Relaxed surfaces of BaPbAl4B4O14 (R-3)

Miller indices refer to the conventional cell with roughly a = 5.0 Å, c = 48.8 Å. A slab's termination, or an adsorbate's site, needn't be the most stable one. Unless it was free, the lattice is the bulk crystal's, which may come from another functional.

A (01-18) slab (12 Al, 12 B, 3 Ba, 42 O and 3 Pb atoms), relaxed in r2SCAN with the first 24 atoms held:
72
Lattice="4.9812 0 0 0 19.8893 0 0 0 25.0219" pbc="T T F"
O 1.566 12.574 11.419
O 3.469 2.684 11.534
Al 0 13.416 11.498
Al 0 3.592 11.582
O 2.155 18.379 11.631
O 2.907 8.517 11.708
O 1.176 2.348 12.009
O 3.832 12.157 12.007
B 2.491 12.03 12.277
B 2.491 2.191 12.352
Pb 0 9.873 12.511
O 0 14.786 12.468
Ba 0 19.818 12.511
O 0 4.961 12.554
B 2.491 7.717 12.745
B 2.491 17.556 12.67
O 1.149 7.59 13.015
O 3.805 17.399 13.013
O 2.075 11.23 13.314
O 2.827 1.368 13.391
Al 0 16.155 13.439
Al 0 6.331 13.524
O 1.513 17.063 13.488
O 3.416 7.173 13.603
O 0.79 5.279 7.96
O 4.13 15.208 7.957
O 4.771 1.439 8.325
Al 2.615 15.776 8.494
O 3.536 4.713 8.586
Al 2.281 5.866 8.557
O 0.387 11.285 8.564
O 1.373 14.605 8.555
B 4.897 4.69 8.837
B 0.008 14.571 8.806
Ba 2.328 2.211 8.915
Pb 2.427 12.19 8.938
O 2.371 17.341 8.95
O 2.524 7.414 9.067
B 4.827 0.426 9.191
B 4.943 10.286 9.346
O 3.567 10.077 9.527
O 1.055 19.846 9.672
O 3.708 19.808 9.841
O 0.429 4.052 9.922
O 4.504 13.884 9.871
Al 2.35 18.73 9.929
Al 2.447 8.809 10.03
O 0.829 9.511 10.112
O 4.152 10.236 14.91
Al 2.534 10.938 14.992
Al 2.631 1.017 15.093
O 4.552 15.695 15.099
O 0.477 5.863 15.151
O 1.274 19.828 15.181
O 3.926 19.79 15.35
O 1.414 9.67 15.495
B 0.038 9.461 15.676
B 0.154 19.321 15.831
O 2.458 12.333 15.955
O 2.61 2.406 16.072
Pb 2.554 7.557 16.084
Ba 2.653 17.536 16.107
B 4.973 5.175 16.216
B 0.085 15.057 16.185
O 1.445 15.034 16.436
Al 2.366 3.971 16.528
O 3.608 5.142 16.467
O 4.594 8.462 16.458
Al 2.7 13.881 16.465
O 0.21 18.308 16.697
O 0.852 4.539 17.065
O 4.191 14.468 17.062

A (0001) slab (8 Al, 8 B, 2 Ba, 28 O and 2 Pb atoms), relaxed in r2SCAN:
48
Lattice="4.9812 0 0 0 8.6277 0 0 0 32.025" pbc="T T F"
Pb 0.273 0.142 8.443
O 1.481 6.357 9.141
B 0.226 5.922 9.474
O 4.273 6.998 9.498
O 2.288 0.242 9.56
O 4.063 1.809 9.647
B 2.692 1.587 9.683
O 1.749 2.53 9.677
O 4.807 4.675 9.696
Al 2.641 7.178 10.153
Al 0.208 3.103 10.333
O 2.482 7.025 11.811
O 0.111 2.987 12.013
Al 2.589 7.161 13.488
Al 4.959 2.885 13.678
O 4.182 7.596 14.115
O 1.461 8.324 14.192
B 0.119 8.605 14.155
O 4.693 1.274 14.344
B 2.435 4.333 14.402
O 2.242 5.683 14.389
O 3.691 3.812 14.471
O 1.362 3.501 14.587
Ba 2.491 1.438 16.012
Ba 0 5.752 16.012
O 3.619 8.002 17.438
O 2.739 5.82 17.636
B 2.546 7.17 17.623
O 1.29 7.692 17.554
O 0.288 1.602 17.681
O 3.521 3.179 17.833
B 4.862 2.898 17.87
O 0.799 3.908 17.91
Al 0.023 8.618 18.347
Al 2.392 4.342 18.537
O 4.871 8.516 20.012
O 2.499 4.479 20.214
Al 4.773 8.401 21.692
Al 2.341 4.326 21.872
O 3.232 0.346 22.348
B 2.289 1.288 22.342
O 0.174 6.829 22.329
O 0.918 1.067 22.378
O 2.693 2.634 22.465
O 0.708 4.506 22.527
B 4.755 5.581 22.551
O 3.5 5.146 22.884
Pb 4.708 2.734 23.582

A (1 0 -1 10) slab (16 Al, 16 B, 4 Ba, 56 O and 4 Pb atoms), relaxed in r2SCAN:
96
Lattice="4.9812 0 0 0 21.6799 0 0 0 28.6158" pbc="T T F"
Pb 2.608 7.669 7.434
O 4.554 8.388 7.55
O 2.673 16.621 8.598
O 4.939 10.949 8.829
O 1.267 12.956 8.812
O 1.397 2.225 8.926
B 2.586 2.602 9.022
Al 0.018 9.271 9.004
B 0.078 12.29 8.96
O 3.782 2.971 9.052
O 3.989 13.107 9.227
Ba 0.094 15.474 9.155
O 1.706 8.645 9.315
Al 2.35 18.066 9.321
O 0.696 18.467 9.596
Al 2.479 12.969 10.071
Al 0.111 2.461 10.186
O 3.905 8.648 10.237
O 3.443 19.073 10.189
B 2.567 8.786 10.424
B 4.808 19.158 10.395
O 2.196 14.546 10.842
O 4.714 0.984 10.888
O 0.665 3.773 11.102
O 2.37 11.709 11.182
O 0.268 19.878 11.468
B 2.598 15.57 11.617
O 2.04 8.987 11.666
O 3.919 15.975 11.716
B 0.167 4.774 11.886
O 3.821 5.027 12.01
Al 4.956 21.508 12.093
O 1.651 16.37 12.247
Al 2.467 10.573 12.403
O 1.069 5.611 12.515
Pb 4.936 7.787 12.691
Ba 2.481 18.811 12.874
O 4.088 10.291 13.074
Al 0.095 16.069 13.051
O 3.601 21.37 13.208
O 1.269 0.015 13.267
Al 2.617 5.211 13.27
B 2.512 0.351 13.72
O 1.334 10.85 13.745
B 4.949 11.093 13.773
O 4.817 17.7 13.777
O 3.046 6.765 14.027
O 4.972 14.881 14.231
O 2.5 3.938 14.385
O 4.426 12.054 14.588
O 2.654 1.119 14.839
B 2.523 7.725 14.843
O 1.157 7.969 14.871
B 4.959 18.468 14.895
Al 4.854 13.608 15.346
O 1.222 18.804 15.349
O 3.87 19.129 15.408
O 3.384 8.528 15.542
Al 2.396 2.75 15.565
Ba 0.009 0.007 15.742
Pb 2.536 11.032 15.925
O 1.422 13.207 16.101
Al 0.023 8.246 16.213
O 0.84 2.449 16.369
Al 2.516 18.991 16.523
O 3.651 13.792 16.605
B 2.324 14.045 16.73
O 3.552 2.844 16.9
O 0.451 9.831 16.95
B 4.874 3.248 16.999
O 2.222 20.621 17.148
O 0.12 7.11 17.434
O 1.825 15.046 17.514
O 2.758 17.835 17.728
O 0.294 4.272 17.774
B 4.905 10.033 18.192
B 2.664 21.341 18.221
O 3.567 10.17 18.379
Al 2.38 16.358 18.429
O 4.029 21.426 18.427
Al 0.011 5.849 18.545
O 1.795 0.352 19.02
Al 0.14 0.753 19.294
O 0.785 10.174 19.301
O 3.483 5.712 19.389
Ba 2.396 3.344 19.461
Al 2.473 9.548 19.612
O 3.69 15.848 19.564
B 4.885 16.217 19.594
B 2.413 6.529 19.656
O 1.094 16.593 19.69
O 1.224 5.863 19.804
O 2.533 7.869 19.786
O 4.799 2.197 20.018
O 2.918 10.43 21.066
Pb 4.864 11.149 21.182

A (11-26) slab (20 Al, 20 B, 5 Ba, 70 O and 5 Pb atoms), relaxed in r2SCAN with the first 54 atoms held:
120
Lattice="8.6277 0 0 2.8759 16.9724 0 0 0 29.9588" pbc="T T F"
O 3.89 5.143 12.175
O 1.308 1.745 12.535
Pb 5.752 3.369 12.598
Ba 7.19 11.856 12.598
O 1.568 4.994 12.662
O 7.613 1.596 13.022
B 2.876 4.922 13.075
B 4.314 13.532 13.113
O 4.02 1.53 13.236
Al 8.628 5.572 13.275
Al 10.066 14.199 13.318
O 9.695 9.861 13.361
O 2.99 13.366 13.414
O 4.799 9.803 13.55
O 8.628 7.177 13.767
O 10.066 15.804 13.811
O 5.267 13.177 14.027
O 7.075 9.615 14.164
O 8.998 13.119 14.217
Al 7.19 0.436 14.303
O 3.17 4.478 14.342
Al 8.628 8.782 14.26
B 4.314 1.086 14.503
B 5.752 9.448 14.465
O 8.204 4.412 14.556
O 5.622 1.014 14.916
Pb 1.438 2.638 14.979
O 5.881 4.263 15.043
Ba 2.876 11.125 14.979
O 3.299 0.865 15.403
B 7.19 4.191 15.456
B 8.628 12.801 15.494
O 8.334 0.799 15.617
Al 4.314 4.841 15.656
O 5.381 9.13 15.742
Al 5.752 13.468 15.699
O 7.304 12.635 15.795
O 9.113 9.072 15.931
O 4.314 6.446 16.148
O 5.752 15.073 16.192
O 9.58 12.446 16.408
O 2.761 8.884 16.545
Al 4.314 8.051 16.641
O 4.685 12.388 16.598
O 7.484 3.747 16.723
Al 5.752 16.677 16.684
B 10.066 8.717 16.846
B 8.628 0.355 16.884
O 3.89 3.681 16.937
O 1.308 0.283 17.297
Pb 5.752 1.908 17.36
O 1.568 3.532 17.424
Ba 7.19 10.394 17.36
O 7.613 0.134 17.783
O 8.333 9.858 8.683
O 4.459 11.175 9.124
Al 8.217 11.328 9.5
O 8.99 12.923 9.605
O 3.054 6.433 9.775
O 1.879 8.548 9.9
Al 8.81 8.763 9.917
B 5.5 11.032 9.923
O 6.634 11.835 9.876
Ba 2.982 12.757 10.007
Pb 1.488 3.926 10.264
B 2.778 7.663 10.254
O 5.943 6.341 10.429
O 8.038 7.432 10.659
B 8.687 13.746 10.687
O 3.195 2.684 10.777
Al 4.347 6.271 10.945
O 7.449 14.273 10.927
B 7.171 6.431 11.015
O 8.334 2.743 11.083
O 5.494 10.26 11.083
O 8.993 10.425 11.126
O 5.807 16.702 11.32
O 3.706 7.962 11.374
Al 6.034 15.083 11.376
O 9.651 13.859 11.635
O 2.693 10.607 11.837
Al 2.879 1.385 11.852
Al 4.155 9.584 11.91
O 4.769 13.973 11.863
O 7.473 5.472 11.964
B 10.012 10.261 12.084
B 8.63 2.006 12.16
B 2.873 3.271 17.798
B 4.367 11.988 17.875
Al 10.224 12.665 18.049
O 6.907 16.778 17.994
Al 8.624 3.892 18.106
O 9.61 8.276 18.095
O 3.059 11.642 18.121
O 4.728 8.391 18.323
O 8.573 5.547 18.639
Al 8.345 7.167 18.583
O 10.674 14.288 18.585
O 5.386 11.824 18.832
O 3.17 2.534 18.876
O 8.886 11.99 18.875
B 7.208 15.818 18.944
O 6.931 7.976 19.032
Al 10.033 15.978 19.014
O 8.308 2.593 19.182
B 5.692 8.504 19.272
O 6.341 14.818 19.299
O 8.437 15.909 19.529
Pb 1.388 1.351 19.694
B 2.974 14.586 19.704
Ba 2.77 9.493 19.952
B 8.88 11.217 20.036
Al 5.569 13.487 20.042
O 7.746 10.414 20.082
O 3.873 13.701 20.059
O 2.698 15.817 20.184
O 5.389 9.327 20.353
Al 6.162 10.921 20.459
O 9.921 11.075 20.835
O 6.046 12.391 21.275

A (01-12) slab (12 Al, 12 B, 3 Ba, 42 O and 3 Pb atoms), relaxed in r2SCAN with the first 38 atoms held:
72
Lattice="4.9812 0 0 0 16.4779 0 0 0 30.5257" pbc="T T F"
O 1.149 5.637 12.446
O 1.314 13.752 12.502
Al 2.491 9.504 12.833
Al 0 1.409 12.859
O 4.056 8.708 13.122
O 2.491 11.156 13.126
O 4.003 13.651 13.075
O 3.469 0.568 13.203
O 0 3.063 13.152
O 3.416 5.511 13.156
Al 0 4.715 13.445
Al 2.491 12.81 13.419
O 1.176 0.467 13.776
O 1.341 8.582 13.832
B 0 8.583 14.13
B 2.491 0.472 14.153
O 0.416 5.163 15.116
O 2.155 13.295 15.082
Pb 2.491 6.733 15.263
Ba 0 14.972 15.263
O 2.827 0.171 15.444
O 4.565 8.303 15.409
B 0 4.883 16.395
B 2.491 12.994 16.373
O 3.64 4.884 16.694
O 3.805 12.999 16.75
Al 2.491 0.657 17.106
Al 0 8.751 17.081
O 1.513 12.898 17.323
O 2.491 2.31 17.4
O 0.925 4.758 17.403
O 1.566 7.955 17.37
O 0 10.403 17.374
O 0.978 16.293 17.45
Al 2.491 3.962 17.692
Al 0 12.057 17.667
O 3.667 16.192 18.023
O 3.832 7.83 18.08
O 3.69 4.736 8.245
B 4.881 5.042 8.472
O 1.089 5.378 8.676
O 0.589 0.062 9.114
O 1.963 2.767 9.38
Al 2.391 4.385 9.451
Al 1.788 1.177 9.896
O 3.29 0.272 10.022
B 4.643 0.414 10.067
Ba 2.241 14.232 10.171
O 4.693 13.788 10.763
O 2.89 5.155 10.882
O 0.369 1.068 11.111
Pb 0.273 7.766 11.179
O 2.031 8.907 11.244
B 4.958 13.693 12.095
B 2.487 5.41 12.161
B 2.494 8.057 18.365
B 0.023 16.251 18.431
O 2.95 4.559 19.282
Pb 4.708 5.7 19.347
O 4.612 12.399 19.415
O 2.091 8.312 19.644
O 0.288 16.156 19.762
Ba 2.74 15.712 20.355
B 0.338 13.052 20.459
O 1.691 13.194 20.504
Al 3.194 12.289 20.629
Al 2.59 9.081 21.075
O 3.018 10.699 21.146
O 4.392 13.404 21.411
O 3.892 8.088 21.85
B 0.101 8.424 22.054
O 1.291 8.73 22.28
